Relaxed point defects in Pd3Se2 (R32)

Each is one defect in a periodic cell, named by the atoms that it adds and removes. Nearby atoms may have rearranged, and its site needn't be the most stable one. Unless it was free, the lattice is the bulk crystal's, which may come from another functional.

One Se vacancy (Pd30Se19), relaxed in r2SCAN:
49
Lattice="-3.2291 -5.593 7.8537 -6.4582 7.4573 2.6179 0 -3.7286 -13.0895" pbc="T T T"
Pd -1.603 -1.813 -10.468
Pd -4.067 -0.431 -10.451
Se -3.244 -1.856 -8.464
Pd -4.019 -4.19 -7.857
Pd -1.605 -5.598 -7.848
Pd -0.826 -1.393 -7.845
Pd -4.881 0.03 -7.848
Se -3.224 -5.614 -5.85
Se -6.46 -0.005 -5.848
Pd -4.029 -7.931 -5.201
Pd -4.833 -3.726 -5.246
Pd -0.792 -2.331 -5.234
Pd -4.046 0.482 -5.231
Se -3.229 -1.864 -4.605
Se -6.454 3.728 -4.628
Se -6.475 -3.718 -3.239
Se -3.211 1.848 -3.242
Pd -4.039 -3.28 -2.632
Pd -8.086 -1.867 -2.585
Pd -1.624 -1.86 -2.623
Pd -4.054 -0.477 -2.608
Pd -7.276 2.323 -2.614
Pd -4.834 3.705 -2.613
Se -3.241 -5.624 -2.008
Se -6.499 -0.045 -1.96
Se -3.222 -1.86 -0.622
Se -6.456 3.719 -0.627
Pd -4.064 -4.19 -0.021
Pd -7.243 -1.434 0.002
Pd -0.813 -1.381 0.034
Pd -4.812 0.004 0.016
Pd -7.278 1.365 -0.005
Se -6.494 -3.701 0.6
Se -3.163 1.858 0.661
Se -3.238 -5.586 1.989
Se -6.46 0.024 2.004
Pd -4.845 -3.717 2.602
Pd -7.253 -2.315 2.625
Pd -4.005 0.487 2.617
Pd -8.087 1.88 2.619
Se -3.199 -1.846 3.213
Se -6.485 3.798 3.269
Pd -4.007 -3.25 5.217
Pd -7.274 2.308 5.237
Pd -7.323 5.124 5.235
Se -3.228 -5.588 5.932
Se -6.448 -0.013 5.87
Pd -7.26 1.38 7.844
Pd -7.246 -1.413 7.863
